Relaxed point defects in AlCSiN (P3m1)

Each is one defect in a periodic cell, named by the atoms that it adds and removes. Nearby atoms may have rearranged, and its site needn't be the most stable one. Unless it was free, the lattice is the bulk crystal's, which may come from another functional.

One interstitial H atom (Al16C16HN16Si16, charge -1), relaxed in r2SCAN:
65
Lattice="7.727 2.6767 -5.0218 -1.5454 8.0301 -5.0218 7.727 2.6767 5.0218" pbc="T T T"
C 4.623 9.8 -7.998
C 7.752 9.803 -7.994
Si 3.087 8.925 -7.47
Si 6.188 8.918 -7.468
N 7.73 6.196 -5.661
N 4.611 6.256 -5.673
N 3.09 8.923 -5.66
N 6.193 8.905 -5.662
N 9.293 8.911 -5.651
N 10.863 11.622 -5.66
Al 7.728 4.319 -4.991
Al 3.058 7.144 -5.013
Al 6.188 7.105 -5.033
Al 9.264 7.116 -5.016
Al -0.123 7.209 -4.99
Al 4.643 9.805 -5.03
Al 7.74 9.807 -5.025
Al 10.833 9.834 -5.016
Al 12.488 12.562 -4.992
H 7.728 2.677 -4.452
C 1.545 4.458 -3.007
C 4.637 4.462 -3.02
C 7.732 4.481 -2.975
C 10.824 4.467 -3.009
C 3.091 7.141 -3.007
C 6.181 7.121 -3.043
C 9.263 7.146 -3.011
C 12.344 7.149 -3.044
C 4.638 9.818 -3.037
C 7.723 9.817 -3.032
C 10.806 9.82 -3.01
C 13.905 9.806 -3.009
Si 3.094 3.566 -2.463
Si 6.187 3.565 -2.45
Si 4.64 6.247 -2.463
Si 10.808 6.256 -2.459
Si 6.181 8.904 -2.484
Si 12.349 8.925 -2.459
Si 0.001 3.552 -2.442
Si 9.279 3.568 -2.444
Si 1.554 6.24 -2.436
Si 7.724 6.249 -2.448
Si 3.108 8.931 -2.442
Si 9.256 8.932 -2.441
N 1.619 0.935 -0.712
N 3.097 3.572 -0.653
N 4.637 6.239 -0.653
N 10.797 6.263 -0.651
N 13.831 6.291 -0.714
N 6.182 8.837 -0.714
N 6.184 3.568 -0.643
N 9.294 3.568 -0.638
N 7.727 6.246 -0.639
N 9.229 8.948 -0.633
Al 3.104 1.793 0.003
Al 4.633 4.463 -0.01
Al 7.739 4.461 -0.008
Al 10.851 4.472 -0.01
Al 6.181 7.123 0.003
Al 9.251 7.163 0.008
Al 12.343 7.151 -0.007
C 7.726 4.459 1.986
C 10.831 4.47 1.979
Si 6.164 3.579 2.538
Si 9.287 3.579 2.54

One interstitial H atom (Al39C39HN39Si39, charge +1), relaxed in r2SCAN:
157
Lattice="10.8178 2.6767 5.0218 6.1816 5.3534 -10.0435 -1.5454 8.0301 10.0435" pbc="T T T"
Si 7.766 6.222 -7.419
N 10.817 6.245 -5.663
N 4.626 6.243 -5.634
N 7.734 6.241 -5.632
Al 4.637 4.454 -5.002
Al 6.181 7.138 -4.991
Al 9.282 7.141 -4.997
Al 12.362 7.138 -5.016
C 4.638 4.461 -3.008
C 7.726 4.46 -2.999
C 6.178 7.14 -3.004
C 9.273 7.137 -2.999
C 12.362 7.138 -3.009
C 15.456 7.144 -3.015
C 7.73 9.811 -3.012
C 10.819 9.814 -3.018
C 13.913 9.811 -3.015
Si 3.096 3.572 -2.46
Si 6.181 3.563 -2.451
Si 7.723 6.248 -2.45
Si 13.909 6.247 -2.457
Si 9.276 8.925 -2.452
Si 12.359 8.925 -2.454
Si 4.634 6.246 -2.446
Si 10.817 6.244 -2.447
Si 6.183 8.925 -2.447
Si 15.414 8.9 -2.399
N 1.588 0.87 -0.695
N 3.082 3.564 -0.651
N 13.914 6.249 -0.651
N 6.173 3.563 -0.646
N 4.634 6.245 -0.641
N 7.72 6.249 -0.647
N 10.819 6.24 -0.627
N 6.18 8.926 -0.642
N 9.272 8.931 -0.647
N 12.362 8.931 -0.648
N 4.637 11.61 -0.65
N 7.724 11.602 -0.648
N 10.817 11.601 -0.647
N 13.908 11.6 -0.643
Al 3.095 1.786 0.01
Al 1.55 4.467 0.006
Al 4.632 4.46 0.003
Al 7.712 4.464 -0.019
Al 10.819 4.461 0.022
Al 3.092 7.141 0.005
Al 6.177 7.141 0.006
Al 9.261 7.149 -0.019
Al 12.373 7.148 -0.018
Al 4.636 9.818 0.005
Al 7.726 9.818 0.005
Al 10.815 9.819 0.004
Al 13.898 9.822 0.022
Al 6.183 12.489 0.01
Al 9.273 12.492 0.003
Al 12.359 12.491 0.006
C 3.084 1.781 2.011
C 1.541 4.46 2.005
C 4.625 4.458 2.007
C 7.701 4.466 1.978
C 3.091 7.139 2.005
C 6.179 7.14 2.008
C 9.255 7.156 1.979
C 12.38 7.157 1.98
C 4.638 9.823 2.008
C 7.724 9.822 2.007
C 10.817 9.818 2.007
C 13.91 9.822 2.017
C 6.182 12.498 2.01
C 9.271 12.492 2.008
C 12.361 12.488 2.008
C 15.454 12.493 2.013
C 10.818 4.463 2.099
C 0 1.779 2.175
Si 9.19 3.524 2.506
Si 10.817 6.344 2.504
Si 3.086 3.567 2.575
Si 6.164 3.566 2.564
Si 4.634 6.246 2.566
Si 7.72 6.249 2.557
Si 1.55 6.25 2.565
Si 3.095 8.923 2.563
Si 6.181 8.926 2.567
Si 9.267 8.938 2.564
Si 12.367 8.939 2.569
Si 4.638 11.602 2.576
Si 7.729 11.6 2.572
Si 10.816 11.6 2.571
Si 13.908 11.604 2.575
Si 9.273 14.273 2.573
Si 12.353 14.265 2.567
N 9.228 3.546 4.327
Al 10.817 4.468 4.271
N 10.817 6.301 4.326
N -0.001 3.573 4.395
N 3.089 3.566 4.381
N 6.18 3.57 4.374
N 1.552 6.242 4.371
N 4.637 6.245 4.374
N 7.732 6.241 4.367
N 3.097 8.92 4.369
N 6.184 8.922 4.376
N 9.27 8.924 4.374
N 12.363 8.924 4.377
N 4.637 11.601 4.383
N 7.726 11.6 4.381
N 10.816 11.601 4.38
N 13.908 11.604 4.382
N 12.364 14.276 4.377
Al 1.552 4.464 5.036
Al 4.635 4.464 5.025
Al 7.72 4.464 5.029
Al 3.095 7.138 5.023
Al 6.181 7.137 5.021
Al 9.265 7.143 5.025
Al 1.559 9.817 5.001
Al 4.64 9.811 5.025
Al 7.726 9.816 5.028
Al 10.817 9.818 5.026
Al 6.184 12.481 5.047
Al 9.272 12.491 5.032
Al 12.361 12.49 5.03
Al 13.908 15.164 5.03
H 10.815 4.367 6.113
C 0.008 7.116 6.999
C 3.095 7.135 7.026
C 6.188 7.135 7.025
C 9.274 7.134 7.023
C 1.569 9.821 6.999
C 4.642 9.812 7.026
C 7.73 9.815 7.035
C 10.818 9.815 7.033
C 9.271 12.492 7.038
C 12.363 12.493 7.036
Si 0.082 8.877 7.527
Si 1.556 6.236 7.588
Si 4.641 6.244 7.588
Si 7.727 6.244 7.594
Si 10.817 6.289 7.626
Si 3.106 8.919 7.585
Si 6.183 8.919 7.586
Si 9.273 8.922 7.585
Si 7.729 11.6 7.597
Si 10.816 11.601 7.591
N 3.088 8.925 9.395
N 6.176 8.918 9.394
N 9.272 8.916 9.391
N 7.733 11.601 9.417
N 10.813 11.602 9.412
Al 4.635 9.812 10.047
Al 7.723 9.801 10.025
Al 10.821 9.802 10.023
Al 9.266 7.139 10.059
C 7.72 9.792 12.024
C 4.632 9.812 12.05
Si 9.274 8.919 12.606

One interstitial H atom (Al39C39HN39Si39, atomic moments summing to 0.6 μB), relaxed in r2SCAN:
157
Lattice="10.8178 2.6767 5.0218 6.1816 5.3534 -10.0435 -1.5454 8.0301 10.0435" pbc="T T T"
H 6.182 5.352 -9.191
Si 7.735 6.25 -7.46
N 4.632 6.248 -5.66
N 7.729 6.247 -5.659
N 10.821 6.247 -5.672
Al 4.63 4.46 -5.016
Al 6.18 7.142 -5.016
Al 9.277 7.14 -5.018
Al 12.371 7.14 -5.026
C 4.635 4.461 -3.018
C 7.727 4.46 -3.018
C 6.182 7.138 -3.018
C 9.272 7.139 -3.018
C 12.362 7.137 -3.023
C 15.45 7.137 -2.998
C 7.727 9.816 -3.017
C 10.816 9.815 -3.02
C 13.905 9.814 -3.02
Si 3.091 3.565 -2.46
Si 6.181 3.567 -2.461
Si 4.637 6.245 -2.459
Si 7.727 6.246 -2.46
Si 10.817 6.247 -2.461
Si 13.899 6.239 -2.46
Si 6.181 8.923 -2.46
Si 9.271 8.923 -2.457
Si 12.359 8.921 -2.459
Si 15.445 8.927 -2.439
N 1.573 0.907 -0.68
N 3.096 3.57 -0.651
N 6.182 3.567 -0.653
N 4.638 6.244 -0.651
N 7.729 6.246 -0.652
N 10.817 6.246 -0.653
N 13.904 6.246 -0.652
N 6.184 8.916 -0.651
N 4.637 11.566 -0.68
N 13.904 11.597 -0.654
N 9.27 8.924 -0.648
N 12.361 8.922 -0.65
N 7.714 11.606 -0.646
N 10.814 11.6 -0.649
Al 3.099 1.786 -0.006
Al 1.543 4.451 -0.004
Al 4.639 4.461 -0.001
Al 7.726 4.461 -0.008
Al 10.819 4.46 -0.007
Al 3.089 7.131 -0.003
Al 6.184 7.134 -0.001
Al 9.273 7.138 0
Al 12.359 7.138 0.002
Al 4.637 9.805 -0.008
Al 7.722 9.82 -0.002
Al 10.816 9.815 0.001
Al 13.902 9.817 0.007
Al 6.149 12.509 -0.007
Al 9.266 12.492 -0.002
C -0.001 1.787 2.025
C 3.092 1.782 2.002
C 1.547 4.46 2
C 4.636 4.459 2.002
C 7.724 4.462 1.988
C 10.82 4.457 1.99
C 3.093 7.137 1.999
C 6.183 7.137 2.001
C 9.274 7.134 2.003
C 12.362 7.134 2.004
C 4.638 9.816 1.999
C 7.728 9.813 2.003
C 10.818 9.814 2.003
C 13.907 9.813 2.006
C 6.185 12.489 2.026
C 9.275 12.491 2.003
C 12.366 12.492 2.003
C 15.455 12.483 1.987
Si 9.269 3.57 2.548
Si 3.092 3.569 2.562
Si 6.184 3.57 2.56
Si 1.548 6.245 2.558
Si 4.637 6.244 2.561
Si 7.727 6.242 2.56
Si 10.818 6.235 2.565
Si 3.094 8.921 2.558
Si 6.182 8.92 2.561
Si 9.274 8.918 2.562
Si 12.362 8.919 2.564
Si 4.635 11.591 2.582
Si 7.738 11.593 2.565
Si 10.822 11.6 2.562
Si 13.911 11.599 2.561
Si 9.277 14.276 2.563
Si 12.371 14.279 2.565
N 9.245 3.583 4.342
N 0.001 3.572 4.37
N 3.088 3.569 4.371
N 6.175 3.572 4.37
N 1.546 6.245 4.366
N 4.634 6.247 4.37
N 7.721 6.247 4.369
N 10.817 6.229 4.375
N 3.093 8.921 4.367
N 6.18 8.924 4.37
N 9.274 8.917 4.371
N 12.361 8.915 4.372
N 4.634 11.599 4.383
N 7.731 11.596 4.373
N 10.821 11.6 4.371
N 13.908 11.591 4.37
N 12.376 14.282 4.375
Al 10.818 4.421 5.015
Al 1.545 4.464 5.024
Al 4.632 4.463 5.021
Al 7.721 4.463 5.015
Al 3.088 7.138 5.021
Al 6.179 7.14 5.019
Al 9.274 7.128 5.017
Al 1.548 9.813 5.014
Al 4.636 9.812 5.025
Al 7.728 9.81 5.02
Al 10.819 9.813 5.018
Al 6.185 12.489 5.026
Al 9.276 12.492 5.021
Al 12.37 12.495 5.017
Al 13.943 15.186 5.015
C -0.001 7.137 7.012
C 3.089 7.137 7.024
C 6.179 7.137 7.021
C 9.271 7.136 7.021
C 1.551 9.816 7.009
C 4.637 9.812 7.024
C 7.727 9.814 7.021
C 10.819 9.812 7.021
C 9.273 12.491 7.022
C 12.365 12.489 7.021
Si 1.54 6.249 7.587
Si 4.634 6.246 7.585
Si 7.724 6.246 7.582
Si 10.819 6.256 7.584
Si 0.008 8.924 7.569
Si 3.09 8.923 7.584
Si 6.181 8.922 7.583
Si 9.272 8.922 7.579
Si 7.727 11.598 7.581
Si 10.818 11.597 7.579
N 3.097 8.923 9.393
N 6.184 8.921 9.39
N 9.273 8.92 9.386
N 7.728 11.598 9.388
N 10.819 11.598 9.386
Al 6.179 7.138 10.044
Al 9.269 7.136 10.036
Al 4.641 9.814 10.043
Al 7.728 9.814 10.037
Al 10.818 9.813 10.036
C 4.64 9.814 12.047
C 7.731 9.813 12.034
Si 9.274 8.913 12.591
